Relaxed structures: Fm-3m NaF(100) on P42/mmc PtS(001)

5 cells of NaF(100) on 4 of PtS(001), with [031] along [100]; the film is strained by −3.3% and −3.3% in the plane and +1.3% along its normal. The learned potential PET-MAD placed the film on the substrate, for up to three pairs of terminations. DFT then relaxed up to 6 Å on each side of the interface, with the rest of the substrate held and the rest of the film rigid, and the same atoms of each slab alone.

The interface (40 F, 40 Na, 32 Pt and 32 S atoms), relaxed in r2SCAN+rVV10:
144
Lattice="6.9529 0 0 0 6.9529 0 0 0 56" pbc="T T F"
S 3.448 1.745 6.644
S 6.925 1.743 6.645
Pt 1.706 0.444 7.953
Pt 5.183 0.443 7.954
Pt 1.706 3.043 7.953
Pt 5.182 3.042 7.953
S 3.443 3.525 9.33
S 6.92 3.524 9.329
S 3.443 6.906 9.328
S 6.92 6.905 9.328
Pt 3.459 1.737 10.863
Pt 6.936 1.737 10.863
Pt 3.46 5.215 10.872
Pt 6.936 5.213 10.872
S 0 0 12.395
S 3.476 0 12.395
S 0 3.476 12.395
S 3.476 3.476 12.395
Pt 1.738 0 13.925
Pt 5.215 0 13.925
Pt 1.738 3.476 13.925
Pt 5.215 3.476 13.925
S 0 0 15.455
S 3.476 0 15.455
S 0 3.476 15.455
S 3.476 3.476 15.455
Pt 0 1.738 16.986
Pt 3.476 1.738 16.986
Pt 0 5.215 16.986
Pt 3.476 5.215 16.986
S 0 0 18.516
S 3.476 0 18.516
S 0 3.476 18.516
S 3.476 3.476 18.516
Pt 1.738 0 20.046
Pt 5.215 0 20.046
Pt 1.738 3.476 20.046
Pt 5.215 3.476 20.046
S 0 0 21.576
S 3.476 0 21.576
S 0 3.476 21.576
S 3.476 3.476 21.576
Pt 0 1.738 23.107
Pt 3.476 1.738 23.107
Pt 0 5.215 23.107
Pt 3.476 5.215 23.107
S 0 0 24.637
S 3.476 0 24.637
S 0 3.476 24.637
S 3.476 3.476 24.637
Pt 1.738 0.001 26.17
Pt 5.215 0.001 26.182
Pt 1.738 3.477 26.17
Pt 5.215 3.477 26.182
S 0.049 0.008 27.705
S 0.05 3.484 27.704
S 3.426 3.472 27.703
S 3.427 6.948 27.704
Pt 3.9 1.732 29.063
Pt 6.537 1.749 29.065
Pt 3.891 5.208 29.064
Pt 6.528 5.224 29.063
S 5.212 0.004 30.337
S 5.217 3.479 30.329
F 1.833 0.093 33.088
Na 6.694 0.786 33.131
Na 2.529 2.18 33.116
F 0.444 2.869 33.117
F 3.221 4.269 33.122
Na 1.138 4.957 33.116
Na 3.924 6.351 33.139
F 4.608 1.489 33.172
Na 5.31 3.569 33.209
F 6.013 5.646 33.172
Na 1.832 0.094 35.431
F 2.527 2.179 35.449
Na 0.445 2.876 35.448
Na 3.22 4.264 35.45
F 1.139 4.962 35.449
F 6.702 0.793 35.456
Na 4.612 1.481 35.466
F 5.309 3.571 35.485
Na 6.006 5.66 35.466
F 3.916 6.348 35.459
F 1.832 0.095 37.77
Na 6.701 0.792 37.772
F 4.613 1.484 37.781
Na 2.527 2.179 37.769
F 0.443 2.878 37.776
Na 5.309 3.571 37.78
F 3.222 4.265 37.777
Na 1.137 4.963 37.769
F 6.004 5.66 37.78
Na 3.916 6.35 37.772
Na 1.832 0.095 40.092
F 6.699 0.791 40.092
Na 4.613 1.486 40.092
F 2.528 2.181 40.092
Na 0.442 2.877 40.092
F 5.309 3.572 40.092
Na 3.223 4.267 40.092
F 1.137 4.962 40.092
Na 6.004 5.658 40.092
F 3.918 6.353 40.092
F 1.832 0.095 42.394
Na 6.699 0.791 42.394
F 4.613 1.486 42.394
Na 2.528 2.181 42.394
F 0.442 2.877 42.394
Na 5.309 3.572 42.394
F 3.223 4.267 42.394
Na 1.137 4.962 42.394
F 6.004 5.658 42.394
Na 3.918 6.353 42.394
Na 1.832 0.095 44.697
F 6.699 0.791 44.697
Na 4.613 1.486 44.697
F 2.528 2.181 44.697
Na 0.442 2.877 44.697
F 5.309 3.572 44.697
Na 3.223 4.267 44.697
F 1.137 4.962 44.697
Na 6.004 5.658 44.697
F 3.918 6.353 44.697
F 1.84 0.1 47.007
Na 6.705 0.794 47.016
F 4.621 1.49 47.007
Na 2.534 2.185 47.016
F 0.449 2.881 47.007
Na 5.315 3.575 47.016
F 3.23 4.272 47.007
Na 1.143 4.966 47.016
F 6.011 5.662 47.007
Na 3.924 6.357 47.016
Na 1.833 0.094 49.312
Na 4.614 1.485 49.312
Na 0.443 2.875 49.312
Na 3.224 4.266 49.312
Na 6.005 5.656 49.312
F 6.701 0.79 49.356
F 2.529 2.181 49.356
F 5.31 3.571 49.356
F 1.139 4.962 49.356
F 3.92 6.353 49.356

The strained slab of Fm-3m NaF(100) alone (40 F and 40 Na atoms), relaxed in r2SCAN+rVV10:
80
Lattice="6.9529 0 0 0 6.9529 0 0 0 30.24" pbc="T T F"
F 1.833 0.099 7.017
Na 6.7 0.794 7.033
F 4.614 1.49 7.017
Na 2.528 2.185 7.032
F 0.443 2.88 7.019
Na 5.309 3.576 7.04
F 3.223 4.271 7.019
Na 1.137 4.966 7.032
F 6.005 5.661 7.018
Na 3.918 6.356 7.035
Na 1.832 0.1 9.339
F 6.699 0.795 9.346
Na 4.613 1.49 9.343
F 2.528 2.185 9.346
Na 0.442 2.881 9.342
F 5.309 3.576 9.348
Na 3.222 4.271 9.342
F 1.137 4.967 9.346
Na 6.004 5.662 9.344
F 3.918 6.357 9.347
F 1.832 0.1 11.662
Na 6.699 0.796 11.663
F 4.613 1.491 11.663
Na 2.527 2.185 11.663
F 0.442 2.881 11.663
Na 5.309 3.577 11.665
F 3.223 4.271 11.663
Na 1.136 4.967 11.662
F 6.004 5.663 11.663
Na 3.918 6.357 11.663
Na 1.832 0.101 13.979
F 6.699 0.796 13.979
Na 4.613 1.491 13.979
F 2.527 2.187 13.979
Na 0.441 2.882 13.979
F 5.308 3.577 13.979
Na 3.222 4.272 13.979
F 1.137 4.968 13.979
Na 6.004 5.663 13.979
F 3.918 6.358 13.979
F 1.832 0.101 16.281
Na 6.699 0.796 16.281
F 4.613 1.491 16.281
Na 2.527 2.187 16.281
F 0.441 2.882 16.281
Na 5.308 3.577 16.281
F 3.222 4.272 16.281
Na 1.137 4.968 16.281
F 6.004 5.663 16.281
Na 3.918 6.358 16.281
Na 1.832 0.101 18.583
F 6.699 0.796 18.583
Na 4.613 1.491 18.583
F 2.527 2.187 18.583
Na 0.441 2.882 18.583
F 5.308 3.577 18.583
Na 3.222 4.272 18.583
F 1.137 4.968 18.583
Na 6.004 5.663 18.583
F 3.918 6.358 18.583
F 1.839 0.105 20.894
Na 6.705 0.8 20.902
F 4.62 1.496 20.894
Na 2.533 2.19 20.902
F 0.449 2.886 20.894
Na 5.314 3.581 20.902
F 3.23 4.277 20.894
Na 1.143 4.971 20.902
F 6.011 5.668 20.894
Na 3.924 6.362 20.902
Na 1.833 0.099 23.198
F 6.7 0.796 23.242
Na 4.614 1.49 23.198
F 2.529 2.186 23.242
Na 0.442 2.881 23.198
F 5.31 3.577 23.242
Na 3.223 4.271 23.198
F 1.138 4.967 23.242
Na 6.004 5.662 23.198
F 3.919 6.358 23.242
